Relaxed structures from a DFT study of the bcc Mo(110) / 7 atomic planes of N-terminated WC-type TaN(0001) / bcc Mo(110) junction

They can include metastable forms and reference structures, such as a clean host or a free molecule. Learned potentials proposed many of the starting structures, and made any amorphous part.

The stack (Mo149N56Ta42), relaxed in r2SCAN under constraints:
247
Lattice="7.735 0 0 0 13.5811 0 0 0 43" pbc="T T F"
Mo 3.867 0 6.5
Mo 6.446 0.905 6.5
Mo 1.289 1.811 6.5
Mo 3.867 2.716 6.5
Mo 6.446 3.622 6.5
Mo 1.289 4.527 6.5
Mo 3.867 5.432 6.5
Mo 6.446 6.338 6.5
Mo 1.289 7.243 6.5
Mo 3.867 8.149 6.5
Mo 6.446 9.054 6.5
Mo 1.289 9.959 6.5
Mo 3.867 10.865 6.5
Mo 6.446 11.77 6.5
Mo 1.289 12.676 6.5
Mo 0 0 8.731
Mo 2.578 0.905 8.731
Mo 5.157 1.811 8.731
Mo 0 2.716 8.731
Mo 2.578 3.622 8.731
Mo 5.157 4.527 8.731
Mo 0 5.432 8.731
Mo 2.578 6.338 8.731
Mo 5.157 7.243 8.731
Mo 0 8.149 8.731
Mo 2.578 9.054 8.731
Mo 5.157 9.959 8.731
Mo 0 10.865 8.731
Mo 2.578 11.77 8.731
Mo 5.157 12.676 8.731
Mo 6.464 0.912 10.929
Mo 1.301 1.824 10.939
Mo 3.873 2.732 10.945
Mo 6.438 3.639 10.945
Mo 1.304 12.666 10.95
Mo 3.885 13.572 10.929
Mo 1.27 4.545 10.963
Mo 3.834 5.445 10.971
Mo 6.407 6.347 10.978
Mo 1.256 7.25 10.976
Mo 3.842 8.148 10.981
Mo 6.434 9.052 10.975
Mo 1.285 9.952 10.975
Mo 3.865 10.851 10.963
Mo 6.455 11.757 10.956
Mo 2.649 0.897 13.136
Mo 5.189 1.802 13.119
Mo 7.732 2.71 13.138
Mo 5.269 12.661 13.127
Mo 0.105 13.561 13.147
Mo 2.553 3.609 13.203
Mo 5.106 4.532 13.228
Mo 7.676 5.46 13.228
Mo 2.521 6.363 13.247
Mo 5.101 7.272 13.243
Mo 5.18 9.971 13.237
Mo 0.066 10.883 13.228
Mo 2.675 11.783 13.194
Mo 7.697 8.172 13.256
Mo 2.567 9.077 13.251
Mo 4.2 0.025 15.297
Mo 6.595 0.993 15.341
Mo 1.256 1.923 15.347
Mo 6.355 3.65 15.337
Mo 3.827 2.693 15.38
Mo 1.136 4.565 15.353
Mo 3.706 5.419 15.389
Mo 1.652 12.862 15.427
Mo 6.197 6.363 15.492
Mo 1.09 7.315 15.509
Mo 3.752 8.248 15.509
Mo 6.455 9.191 15.504
Mo 1.399 10.128 15.502
Mo 4.066 11.009 15.49
Mo 6.735 11.945 15.471
N 2.998 0.793 16.891
N 4.75 9.535 16.948
N 7.472 10.489 16.94
N 2.449 11.429 16.946
N 5.175 12.37 16.94
N 0.194 13.335 16.938
N 5.851 1.899 17.007
N 1.456 5.77 17.05
N 4.263 6.71 16.986
N 7.021 7.66 16.966
N 2.019 8.599 16.954
N 0.891 2.897 17.067
N 3.64 3.854 17.057
N 6.418 4.812 17.071
Ta 4.7 0.516 18.26
Ta 7.493 1.506 18.279
Ta 2.531 2.485 18.292
Ta 5.3 3.473 18.316
Ta 0.34 4.454 18.345
Ta 3.11 5.417 18.347
Ta 4.139 11.157 18.344
Ta 6.886 12.127 18.329
Ta 1.918 13.107 18.297
Ta 5.88 6.375 18.367
Ta 0.904 7.33 18.37
Ta 3.656 8.28 18.362
Ta 6.396 9.24 18.36
Ta 1.401 10.199 18.355
N 3.065 0.842 19.738
N 5.838 1.818 19.752
N 0.878 2.79 19.776
N 3.644 3.766 19.788
N 6.413 4.74 19.806
N 1.447 5.714 19.814
N 4.207 6.681 19.814
N 6.965 7.649 19.818
N 1.985 8.614 19.813
N 4.733 9.578 19.802
N 7.481 10.546 19.793
N 2.497 11.514 19.779
N 5.253 12.485 19.763
N 0.287 13.453 19.755
Ta 4.724 0.527 21.182
Ta 7.496 1.496 21.19
Ta 2.533 2.466 21.196
Ta 5.303 3.436 21.209
Ta 0.336 4.406 21.225
Ta 3.099 5.377 21.232
Ta 5.859 6.348 21.242
Ta 0.881 7.319 21.245
Ta 3.635 8.288 21.242
Ta 6.388 9.258 21.238
Ta 1.407 10.228 21.23
Ta 4.163 11.199 21.219
Ta 6.923 12.169 21.207
Ta 1.954 13.139 21.193
N 3.069 0.85 22.637
N 5.843 1.817 22.643
N 5.261 12.495 22.643
N 0.295 13.463 22.639
N 0.883 2.786 22.655
N 3.653 3.757 22.664
N 6.42 4.729 22.674
N 1.446 5.701 22.68
N 4.202 6.673 22.68
N 6.955 7.646 22.68
N 1.971 8.616 22.677
N 4.721 9.586 22.67
N 7.475 10.556 22.663
N 2.498 11.525 22.653
Ta 4.716 0.521 24.084
Ta 7.499 1.49 24.09
Ta 2.548 2.462 24.095
Ta 5.327 3.433 24.102
Ta 0.362 4.403 24.114
Ta 3.121 5.376 24.118
Ta 5.871 6.349 24.121
Ta 0.882 7.32 24.122
Ta 3.626 8.291 24.12
Ta 6.371 9.262 24.117
Ta 1.385 10.23 24.111
Ta 4.141 11.199 24.102
Ta 6.903 12.168 24.094
Ta 1.938 13.134 24.087
N 3.043 0.82 25.499
N 5.843 1.793 25.51
N 0.92 2.778 25.536
N 3.718 3.768 25.541
N 6.48 4.748 25.534
N 1.494 5.721 25.529
N 4.233 6.693 25.524
N 6.962 7.664 25.523
N 1.953 8.634 25.524
N 4.683 9.601 25.523
N 7.425 10.563 25.519
N 2.444 11.521 25.511
N 5.209 12.479 25.503
N 0.254 13.438 25.499
Mo 4.662 0.55 26.907
Mo 7.491 1.55 26.915
Mo 2.636 2.527 26.916
Mo 5.486 3.479 26.925
Mo 3.61 8.316 26.948
Mo 6.315 9.279 26.947
Mo 1.3 10.247 26.944
Mo 4.046 11.211 26.935
Mo 6.819 12.174 26.922
Mo 1.869 13.146 26.909
Mo 0.541 4.447 26.95
Mo 3.269 5.422 26.958
Mo 5.964 6.391 26.955
Mo 0.916 7.355 26.95
Mo 2.29 0.877 29.213
Mo 4.691 4.513 29.202
Mo 7.28 5.42 29.177
Mo 2.156 6.336 29.168
Mo 4.776 7.249 29.167
Mo 7.397 8.16 29.175
Mo 2.275 9.065 29.189
Mo 4.877 9.963 29.213
Mo 7.466 10.853 29.235
Mo 2.315 11.746 29.246
Mo 4.893 12.647 29.245
Mo 7.465 13.55 29.222
Mo 4.828 1.786 29.253
Mo 7.343 2.709 29.283
Mo 2.132 3.616 29.251
Mo 3.49 5.421 31.444
Mo 6.068 6.32 31.431
Mo 0.918 7.222 31.426
Mo 3.506 8.123 31.43
Mo 6.094 9.025 31.439
Mo 0.947 9.93 31.447
Mo 6.112 0.881 31.476
Mo 0.949 1.79 31.47
Mo 3.516 2.703 31.456
Mo 6.082 3.619 31.455
Mo 0.917 4.525 31.455
Mo 3.53 10.835 31.452
Mo 6.112 11.744 31.452
Mo 0.958 12.654 31.452
Mo 3.536 13.557 31.465
Mo 2.227 0.883 33.675
Mo 4.805 1.788 33.675
Mo 7.384 2.694 33.675
Mo 2.227 3.599 33.675
Mo 4.805 4.504 33.675
Mo 7.384 5.41 33.675
Mo 2.227 6.315 33.675
Mo 4.805 7.221 33.675
Mo 7.384 8.126 33.675
Mo 2.227 9.031 33.675
Mo 4.805 9.937 33.675
Mo 7.384 10.842 33.675
Mo 2.227 11.748 33.675
Mo 4.805 12.653 33.675
Mo 7.384 13.559 33.675
Mo 6.095 0.883 35.906
Mo 0.938 1.788 35.906
Mo 3.516 2.694 35.906
Mo 6.095 3.599 35.906
Mo 0.938 4.504 35.906
Mo 3.516 5.41 35.906
Mo 6.095 6.315 35.906
Mo 0.938 7.221 35.906
Mo 3.516 8.126 35.906
Mo 6.095 9.031 35.906
Mo 0.938 9.937 35.906
Mo 3.516 10.842 35.906
Mo 6.095 11.748 35.906
Mo 0.938 12.653 35.906
Mo 3.516 13.559 35.906

The stack (Mo148N56Ta42), relaxed in r2SCAN under constraints:
246
Lattice="7.735 0 0 0 13.5811 0 0 0 43" pbc="T T F"
Mo 3.867 0 6.5
Mo 6.446 0.905 6.5
Mo 1.289 1.811 6.5
Mo 3.867 2.716 6.5
Mo 6.446 3.622 6.5
Mo 1.289 4.527 6.5
Mo 3.867 5.432 6.5
Mo 6.446 6.338 6.5
Mo 1.289 7.243 6.5
Mo 3.867 8.149 6.5
Mo 6.446 9.054 6.5
Mo 1.289 9.959 6.5
Mo 3.867 10.865 6.5
Mo 6.446 11.77 6.5
Mo 1.289 12.676 6.5
Mo 0 0 8.731
Mo 2.578 0.905 8.731
Mo 5.157 1.811 8.731
Mo 0 2.716 8.731
Mo 2.578 3.622 8.731
Mo 5.157 4.527 8.731
Mo 0 5.432 8.731
Mo 2.578 6.338 8.731
Mo 5.157 7.243 8.731
Mo 0 8.149 8.731
Mo 2.578 9.054 8.731
Mo 5.157 9.959 8.731
Mo 0 10.865 8.731
Mo 2.578 11.77 8.731
Mo 5.157 12.676 8.731
Mo 1.284 1.806 10.946
Mo 3.853 2.716 10.936
Mo 6.428 3.623 10.938
Mo 1.271 4.527 10.95
Mo 3.887 13.557 10.949
Mo 6.453 0.89 10.952
Mo 3.851 5.434 10.956
Mo 6.433 6.346 10.954
Mo 1.281 7.253 10.956
Mo 3.866 8.158 10.961
Mo 6.453 9.06 10.969
Mo 1.306 9.96 10.974
Mo 3.893 10.86 10.973
Mo 6.475 11.76 10.966
Mo 1.316 12.657 10.955
Mo 2.636 0.895 13.14
Mo 5.156 1.811 13.14
Mo 7.69 2.726 13.178
Mo 2.51 3.634 13.195
Mo 5.076 4.542 13.172
Mo 7.651 5.443 13.158
Mo 2.498 6.342 13.16
Mo 5.085 7.234 13.177
Mo 7.68 8.127 13.203
Mo 2.552 9.027 13.223
Mo 5.169 9.935 13.234
Mo 0.052 10.846 13.237
Mo 2.664 11.76 13.228
Mo 5.259 12.671 13.21
Mo 0.097 13.574 13.178
Mo 4.408 0.075 15.474
Mo 7.206 1.035 15.49
Mo 2.326 1.998 15.496
Mo 5.158 2.992 15.498
Mo 0.216 3.982 15.504
Mo 2.999 4.956 15.5
Mo 5.79 5.928 15.482
Mo 0.83 6.894 15.464
Mo 3.571 7.857 15.458
Mo 6.29 8.824 15.462
Mo 1.266 9.789 15.465
Mo 3.967 10.755 15.464
Mo 6.668 11.722 15.459
Mo 1.65 12.685 15.455
N 1.198 0.763 16.835
N 4.001 1.751 16.849
N 2.442 6.597 16.848
N 5.189 7.553 16.844
N 0.191 8.513 16.842
N 2.921 9.477 16.842
N 5.649 10.445 16.841
N 0.646 11.415 16.838
N 3.389 12.387 16.835
N 6.149 13.36 16.836
N 6.799 2.728 16.859
N 1.854 3.698 16.86
N 4.641 4.668 16.854
N 7.417 5.637 16.85
Ta 2.888 0.437 18.218
Ta 5.663 1.41 18.224
Ta 0.708 2.382 18.226
Ta 3.488 3.354 18.228
Ta 6.265 4.325 18.23
Ta 1.302 5.293 18.23
Ta 4.066 6.26 18.228
Ta 6.822 7.226 18.226
Ta 1.838 8.193 18.224
Ta 4.585 9.161 18.221
Ta 7.33 10.129 18.218
Ta 2.342 11.1 18.216
Ta 5.094 12.072 18.215
Ta 0.119 13.045 18.215
N 1.245 0.759 19.668
N 4.016 1.729 19.672
N 6.788 2.699 19.675
N 1.826 3.67 19.676
N 4.597 4.641 19.677
N 7.364 5.612 19.677
N 2.392 6.582 19.675
N 5.151 7.553 19.673
N 0.171 8.523 19.67
N 2.923 9.493 19.668
N 5.675 10.463 19.666
N 0.694 11.432 19.665
N 3.451 12.402 19.664
N 6.213 13.371 19.666
Ta 2.906 0.436 21.106
Ta 5.672 1.406 21.108
Ta 0.707 2.376 21.109
Ta 3.477 3.347 21.109
Ta 6.247 4.317 21.109
Ta 1.28 5.288 21.108
Ta 4.045 6.259 21.106
Ta 6.807 7.229 21.104
Ta 1.831 8.199 21.103
Ta 4.587 9.169 21.101
Ta 7.342 10.138 21.101
Ta 2.362 11.108 21.101
Ta 5.118 12.077 21.102
Ta 0.143 13.047 21.103
N 1.24 0.758 22.544
N 4.007 1.727 22.545
N 6.777 2.698 22.546
N 1.815 3.669 22.543
N 4.588 4.64 22.54
N 7.359 5.611 22.538
N 2.391 6.583 22.536
N 5.155 7.554 22.534
N 0.179 8.524 22.533
N 2.934 9.494 22.533
N 5.687 10.464 22.534
N 0.704 11.433 22.536
N 3.458 12.401 22.538
N 6.214 13.37 22.542
Ta 2.882 0.43 23.993
Ta 5.646 1.403 23.996
Ta 0.682 2.377 23.994
Ta 3.46 3.35 23.989
Ta 6.24 4.322 23.988
Ta 1.284 5.296 23.986
Ta 4.059 6.266 23.983
Ta 6.828 7.234 23.981
Ta 1.854 8.2 23.98
Ta 4.608 9.167 23.981
Ta 7.357 10.133 23.982
Ta 2.368 11.1 23.984
Ta 5.113 12.069 23.987
Ta 0.127 13.039 23.991
N 1.177 0.743 25.374
N 3.942 1.718 25.375
N 6.732 2.705 25.377
N 1.801 3.693 25.361
N 4.597 4.669 25.353
N 7.386 5.64 25.354
N 2.436 6.611 25.358
N 5.208 7.578 25.36
N 0.229 8.537 25.361
N 2.973 9.493 25.364
N 5.708 10.452 25.365
N 0.702 11.416 25.364
N 3.43 12.383 25.366
N 6.165 13.353 25.37
Mo 2.201 2.012 26.733
Mo 5.011 2.97 26.72
Mo 0.134 3.94 26.716
Mo 2.958 4.937 26.713
Mo 5.746 5.925 26.708
Mo 0.795 6.899 26.714
Mo 3.585 7.87 26.733
Mo 6.353 8.834 26.748
Mo 4.07 10.764 26.745
Mo 6.779 11.727 26.743
Mo 1.744 12.692 26.745
Mo 4.447 0.077 26.751
Mo 7.172 1.041 26.753
Mo 1.353 9.798 26.75
Mo 0.424 0.107 28.986
Mo 3.015 1.016 29.005
Mo 5.583 1.918 29.041
Mo 5.439 4.654 29.027
Mo 0.261 5.562 29.018
Mo 2.829 6.469 29.045
Mo 0.253 8.268 29.049
Mo 2.841 9.159 29.029
Mo 5.438 10.052 29.003
Mo 0.313 10.954 28.984
Mo 2.931 11.863 28.975
Mo 5.548 12.774 28.975
Mo 0.381 2.822 29.076
Mo 2.901 3.741 29.066
Mo 5.405 7.37 29.054
Mo 4.23 0.104 31.248
Mo 4.209 10.986 31.242
Mo 6.798 11.886 31.238
Mo 1.649 12.786 31.241
Mo 6.804 1.001 31.26
Mo 1.64 1.903 31.263
Mo 4.205 2.819 31.261
Mo 6.771 3.734 31.269
Mo 1.606 4.643 31.277
Mo 4.182 5.55 31.273
Mo 6.761 6.454 31.261
Mo 1.606 7.363 31.257
Mo 4.188 8.274 31.258
Mo 6.771 9.18 31.256
Mo 1.621 10.085 31.251
Mo 0.333 0.116 33.484
Mo 2.911 1.022 33.484
Mo 5.489 1.927 33.484
Mo 0.333 2.832 33.484
Mo 2.911 3.738 33.484
Mo 5.489 4.643 33.484
Mo 0.333 5.549 33.484
Mo 2.911 6.454 33.484
Mo 5.489 7.359 33.484
Mo 0.333 8.265 33.484
Mo 2.911 9.17 33.484
Mo 5.489 10.076 33.484
Mo 0.333 10.981 33.484
Mo 2.911 11.886 33.484
Mo 5.489 12.792 33.484
Mo 4.2 0.116 35.714
Mo 6.778 1.022 35.714
Mo 1.622 1.927 35.714
Mo 4.2 2.832 35.714
Mo 6.778 3.738 35.714
Mo 1.622 4.643 35.714
Mo 4.2 5.549 35.714
Mo 6.778 6.454 35.714
Mo 1.622 7.359 35.714
Mo 4.2 8.265 35.714
Mo 6.778 9.17 35.714
Mo 1.622 10.076 35.714
Mo 4.2 10.981 35.714
Mo 6.778 11.886 35.714
Mo 1.622 12.792 35.714

The stack (Mo147N56Ta42), relaxed in r2SCAN under constraints:
245
Lattice="7.735 0 0 0 13.5811 0 0 0 43" pbc="T T F"
Mo 3.867 0 6.5
Mo 6.446 0.905 6.5
Mo 1.289 1.811 6.5
Mo 3.867 2.716 6.5
Mo 6.446 3.622 6.5
Mo 1.289 4.527 6.5
Mo 3.867 5.432 6.5
Mo 6.446 6.338 6.5
Mo 1.289 7.243 6.5
Mo 3.867 8.149 6.5
Mo 6.446 9.054 6.5
Mo 1.289 9.959 6.5
Mo 3.867 10.865 6.5
Mo 6.446 11.77 6.5
Mo 1.289 12.676 6.5
Mo 0 0 8.731
Mo 2.578 0.905 8.731
Mo 5.157 1.811 8.731
Mo 0 2.716 8.731
Mo 2.578 3.622 8.731
Mo 5.157 4.527 8.731
Mo 0 5.432 8.731
Mo 2.578 6.338 8.731
Mo 5.157 7.243 8.731
Mo 0 8.149 8.731
Mo 2.578 9.054 8.731
Mo 5.157 9.959 8.731
Mo 0 10.865 8.731
Mo 2.578 11.77 8.731
Mo 5.157 12.676 8.731
Mo 3.882 2.709 10.948
Mo 6.464 3.616 10.947
Mo 6.463 6.334 10.928
Mo 1.307 7.244 10.93
Mo 6.43 9.063 10.941
Mo 6.441 0.901 10.97
Mo 1.296 1.804 10.957
Mo 1.315 4.535 10.951
Mo 3.895 5.445 10.955
Mo 3.862 8.153 10.963
Mo 1.284 9.957 10.977
Mo 3.837 10.868 10.967
Mo 6.43 11.779 10.952
Mo 1.265 12.673 10.976
Mo 3.852 13.578 10.973
Mo 2.668 3.631 13.145
Mo 7.73 8.168 13.11
Mo 5.048 9.992 13.146
Mo 7.723 0.032 13.226
Mo 2.607 0.937 13.214
Mo 5.217 1.844 13.2
Mo 0.089 2.742 13.173
Mo 5.257 4.507 13.151
Mo 0.093 5.442 13.157
Mo 2.637 6.345 13.234
Mo 5.221 7.226 13.203
Mo 2.528 9.027 13.243
Mo 7.622 10.878 13.21
Mo 2.482 11.772 13.221
Mo 5.098 12.706 13.232
Mo 3.878 0.145 15.438
Mo 6.572 1.101 15.442
Mo 1.543 2.068 15.439
Mo 4.269 3.014 15.448
Mo 7 3.99 15.447
Mo 7.641 6.966 15.448
Mo 0.805 9.84 15.396
Mo 3.501 10.849 15.449
Mo 6.256 11.787 15.424
Mo 1.19 12.761 15.439
Mo 2.055 4.944 15.452
Mo 4.823 5.943 15.459
Mo 5.522 8.944 15.46
N 0.443 5.262 16.848
N 5.996 7.194 16.838
N 6.662 10.146 16.834
N 1.722 11.126 16.84
N 2.197 0.449 16.87
N 4.924 1.414 16.865
N 7.654 2.378 16.862
N 2.666 3.326 16.872
N 5.416 4.29 16.868
N 3.245 6.156 16.893
N 1.004 8.191 16.864
N 3.925 9.22 16.875
N 4.463 12.113 16.871
N 7.204 13.062 16.864
Ta 2.728 7.862 18.134
Ta 7.682 6.903 18.247
Ta 0.549 9.801 18.238
Ta 3.852 0.109 18.273
Ta 6.598 1.078 18.271
Ta 1.606 2.043 18.272
Ta 4.357 3.007 18.275
Ta 7.111 3.984 18.267
Ta 2.146 4.95 18.263
Ta 4.899 5.912 18.262
Ta 5.504 8.846 18.253
Ta 3.338 10.778 18.256
Ta 6.092 11.754 18.263
Ta 1.106 12.72 18.267
N 2.189 0.432 19.717
N 4.941 1.4 19.719
N 7.69 2.37 19.716
N 2.709 3.336 19.718
N 5.468 4.306 19.714
N 0.493 5.28 19.71
N 3.26 6.252 19.692
N 6.034 7.221 19.706
N 1.081 8.19 19.676
N 3.845 9.159 19.685
N 6.621 10.134 19.7
N 1.654 11.103 19.706
N 4.417 12.076 19.711
N 7.174 13.045 19.714
Ta 7.131 3.987 21.147
Ta 2.157 4.959 21.139
Ta 4.922 5.929 21.136
Ta 7.693 6.899 21.13
Ta 2.729 7.869 21.107
Ta 5.501 8.837 21.134
Ta 0.539 9.807 21.132
Ta 3.305 10.776 21.14
Ta 6.07 11.747 21.149
Ta 3.849 0.105 21.154
Ta 6.602 1.076 21.154
Ta 1.62 2.046 21.153
Ta 4.374 3.016 21.152
Ta 1.094 12.715 21.151
N 2.194 0.432 22.595
N 4.945 1.403 22.593
N 7.695 2.373 22.591
N 2.712 3.342 22.588
N 5.468 4.312 22.584
N 0.494 5.281 22.579
N 3.259 6.254 22.57
N 6.031 7.221 22.575
N 1.073 8.191 22.569
N 3.844 9.158 22.575
N 6.62 10.13 22.587
N 1.653 11.1 22.59
N 4.418 12.071 22.594
N 7.175 13.042 22.596
Ta 3.864 0.108 24.038
Ta 6.609 1.079 24.037
Ta 1.618 2.049 24.036
Ta 4.363 3.019 24.034
Ta 7.114 3.987 24.03
Ta 2.137 4.956 24.024
Ta 4.901 5.925 24.02
Ta 7.673 6.892 24.016
Ta 2.717 7.861 24.012
Ta 5.501 8.831 24.022
Ta 0.55 9.803 24.025
Ta 3.327 10.774 24.029
Ta 6.094 11.744 24.038
Ta 1.115 12.718 24.038
N 2.224 0.452 25.441
N 4.952 1.422 25.44
N 7.678 2.391 25.442
N 2.674 3.357 25.442
N 5.418 4.317 25.44
N 0.439 5.275 25.434
N 3.207 6.234 25.428
N 5.989 7.194 25.427
N 1.046 8.16 25.428
N 3.846 9.136 25.441
N 7.223 13.063 25.447
N 6.66 10.123 25.467
N 1.717 11.113 25.464
N 4.475 12.091 25.455
Mo 4.817 5.929 26.845
Mo 7.605 6.904 26.835
Mo 2.666 7.893 26.835
Mo 5.501 8.894 26.844
Mo 0.652 9.868 26.843
Mo 3.95 0.15 26.873
Mo 6.636 1.112 26.868
Mo 1.597 2.072 26.866
Mo 4.303 3.035 26.866
Mo 7.026 4.003 26.864
Mo 2.04 4.965 26.856
Mo 3.489 10.819 26.852
Mo 6.272 11.791 26.877
Mo 1.256 12.764 26.878
Mo 0.132 0.088 29.088
Mo 2.752 1 29.088
Mo 5.373 1.91 29.097
Mo 0.25 2.814 29.113
Mo 2.851 3.711 29.137
Mo 5.434 7.301 29.142
Mo 0.257 8.209 29.141
Mo 2.661 11.844 29.119
Mo 5.253 12.754 29.097
Mo 5.438 4.6 29.16
Mo 0.287 5.494 29.169
Mo 2.863 6.396 29.167
Mo 2.792 9.12 29.183
Mo 5.305 10.043 29.207
Mo 0.097 10.947 29.166
Mo 6.624 0.972 31.348
Mo 4.039 0.071 31.352
Mo 1.478 1.873 31.353
Mo 4.066 2.774 31.362
Mo 6.653 3.679 31.37
Mo 1.501 4.585 31.374
Mo 4.083 5.494 31.374
Mo 6.664 6.404 31.375
Mo 1.507 7.307 31.39
Mo 4.083 8.213 31.399
Mo 6.653 9.122 31.391
Mo 1.485 10.036 31.377
Mo 4.051 10.952 31.378
Mo 6.622 11.856 31.377
Mo 1.46 12.752 31.364
Mo 0.198 0.066 33.598
Mo 2.776 0.971 33.598
Mo 5.354 1.876 33.598
Mo 0.198 2.782 33.598
Mo 2.776 3.687 33.598
Mo 5.354 4.593 33.598
Mo 0.198 5.498 33.598
Mo 2.776 6.403 33.598
Mo 5.354 7.309 33.598
Mo 0.198 8.214 33.598
Mo 2.776 9.12 33.598
Mo 5.354 10.025 33.598
Mo 0.198 10.93 33.598
Mo 2.776 11.836 33.598
Mo 5.354 12.741 33.598
Mo 4.065 0.066 35.828
Mo 6.644 0.971 35.828
Mo 1.487 1.876 35.828
Mo 4.065 2.782 35.828
Mo 6.644 3.687 35.828
Mo 1.487 4.593 35.828
Mo 4.065 5.498 35.828
Mo 6.644 6.403 35.828
Mo 1.487 7.309 35.828
Mo 4.065 8.214 35.828
Mo 6.644 9.12 35.828
Mo 1.487 10.025 35.828
Mo 4.065 10.93 35.828
Mo 6.644 11.836 35.828
Mo 1.487 12.741 35.828

One of the parted halves (Mo74N56Ta42), relaxed in r2SCAN with the first 30 atoms held:
172
Lattice="7.735 0 0 0 13.5811 0 0 0 43" pbc="T T F"
Mo 3.867 0 6.5
Mo 6.446 0.905 6.5
Mo 1.289 1.811 6.5
Mo 3.867 2.716 6.5
Mo 6.446 3.622 6.5
Mo 1.289 4.527 6.5
Mo 3.867 5.432 6.5
Mo 6.446 6.338 6.5
Mo 1.289 7.243 6.5
Mo 3.867 8.149 6.5
Mo 6.446 9.054 6.5
Mo 1.289 9.959 6.5
Mo 3.867 10.865 6.5
Mo 6.446 11.77 6.5
Mo 1.289 12.676 6.5
Mo 0 0 8.731
Mo 2.578 0.905 8.731
Mo 5.157 1.811 8.731
Mo 0 2.716 8.731
Mo 2.578 3.622 8.731
Mo 5.157 4.527 8.731
Mo 0 5.432 8.731
Mo 2.578 6.338 8.731
Mo 5.157 7.243 8.731
Mo 0 8.149 8.731
Mo 2.578 9.054 8.731
Mo 5.157 9.959 8.731
Mo 0 10.865 8.731
Mo 2.578 11.77 8.731
Mo 5.157 12.676 8.731
Mo 3.85 0.003 10.928
Mo 6.426 0.909 10.937
Mo 3.883 10.844 10.95
Mo 1.28 12.674 10.938
Mo 1.269 1.812 10.952
Mo 3.848 2.722 10.954
Mo 6.43 3.632 10.954
Mo 1.278 4.537 10.958
Mo 3.865 5.442 10.967
Mo 6.454 6.343 10.977
Mo 1.308 7.244 10.982
Mo 3.894 8.145 10.978
Mo 6.473 9.045 10.966
Mo 1.312 9.94 10.953
Mo 6.449 11.76 10.951
Mo 2.631 11.756 13.121
Mo 5.144 12.679 13.14
Mo 7.677 0.009 13.183
Mo 2.499 0.917 13.185
Mo 5.069 1.823 13.161
Mo 7.644 2.725 13.158
Mo 2.491 3.619 13.168
Mo 5.078 4.508 13.191
Mo 7.678 5.404 13.216
Mo 2.556 6.308 13.233
Mo 5.177 7.217 13.241
Mo 0.063 8.128 13.242
Mo 2.679 9.044 13.233
Mo 5.272 9.954 13.211
Mo 0.103 10.852 13.164
Mo 5.25 0.325 15.49
Mo 0.314 1.315 15.494
Mo 3.102 2.291 15.486
Mo 5.88 3.256 15.476
Mo 0.896 4.216 15.471
Mo 3.621 5.183 15.469
Mo 6.328 6.145 15.47
Mo 1.29 7.104 15.468
Mo 3.978 8.065 15.461
Mo 6.671 9.032 15.454
Mo 1.654 10.004 15.452
Mo 4.431 10.977 15.474
Mo 7.264 11.932 15.483
Mo 2.412 12.905 15.482
N 6.874 0.058 16.892
N 1.93 1.026 16.896
N 4.712 1.987 16.896
N 7.481 2.946 16.894
N 2.502 3.903 16.891
N 5.247 4.863 16.889
N 0.244 5.828 16.89
N 2.97 6.796 16.89
N 5.699 7.764 16.888
N 0.7 8.734 16.88
N 3.447 9.705 16.871
N 6.204 10.683 16.86
N 1.259 11.673 16.855
N 4.071 12.661 16.878
Ta 5.203 0.358 18.311
Ta 0.246 1.327 18.314
Ta 3.017 2.294 18.314
Ta 5.781 3.263 18.312
Ta 0.804 4.232 18.31
Ta 3.556 5.2 18.307
Ta 6.303 6.168 18.305
Ta 1.313 7.138 18.303
Ta 4.059 8.108 18.301
Ta 6.809 9.079 18.298
Ta 1.83 10.053 18.295
Ta 4.596 11.023 18.3
Ta 7.373 11.994 18.302
Ta 2.42 12.967 18.305
N 6.851 0.027 19.741
N 1.889 0.997 19.745
N 4.657 1.968 19.747
N 7.422 2.938 19.746
N 2.448 3.907 19.745
N 5.204 4.876 19.742
N 0.223 5.845 19.74
N 2.976 6.814 19.737
N 5.729 7.784 19.733
N 0.75 8.755 19.729
N 3.509 9.726 19.727
N 6.273 10.697 19.727
N 1.306 11.668 19.729
N 4.078 12.639 19.735
Ta 5.192 0.35 21.195
Ta 0.224 1.321 21.197
Ta 2.99 2.292 21.198
Ta 5.753 3.262 21.198
Ta 0.779 4.232 21.197
Ta 3.539 5.202 21.195
Ta 6.296 6.172 21.193
Ta 1.319 7.142 21.19
Ta 4.076 8.112 21.188
Ta 6.835 9.082 21.186
Ta 1.862 10.051 21.185
Ta 4.626 11.021 21.187
Ta 7.391 11.991 21.189
Ta 2.424 12.961 21.191
N 6.848 0.026 22.581
N 1.879 0.996 22.583
N 4.644 1.968 22.585
N 7.408 2.939 22.586
N 2.434 3.91 22.584
N 5.194 4.88 22.583
N 0.219 5.85 22.581
N 2.978 6.82 22.578
N 5.737 7.79 22.575
N 0.762 8.759 22.573
N 3.523 9.728 22.573
N 6.286 10.697 22.573
N 1.316 11.667 22.575
N 4.082 12.636 22.578
Ta 5.202 0.341 24.16
Ta 0.231 1.311 24.162
Ta 2.995 2.281 24.163
Ta 5.757 3.252 24.163
Ta 0.783 4.222 24.162
Ta 3.544 5.192 24.16
Ta 6.305 6.163 24.158
Ta 1.331 7.133 24.156
Ta 4.092 8.103 24.153
Ta 6.854 9.074 24.151
Ta 1.881 10.043 24.15
Ta 4.644 11.013 24.152
Ta 7.408 11.983 24.154
Ta 2.437 12.953 24.157
N 6.875 0.006 25.188
N 1.904 0.976 25.19
N 4.667 1.946 25.192
N 7.429 2.916 25.192
N 2.457 3.886 25.191
N 5.218 4.856 25.19
N 0.244 5.826 25.188
N 3.006 6.797 25.185
N 5.768 7.767 25.183
N 0.794 8.737 25.181
N 3.556 9.707 25.181
N 6.319 10.677 25.181
N 1.348 11.647 25.183
N 4.111 12.617 25.185
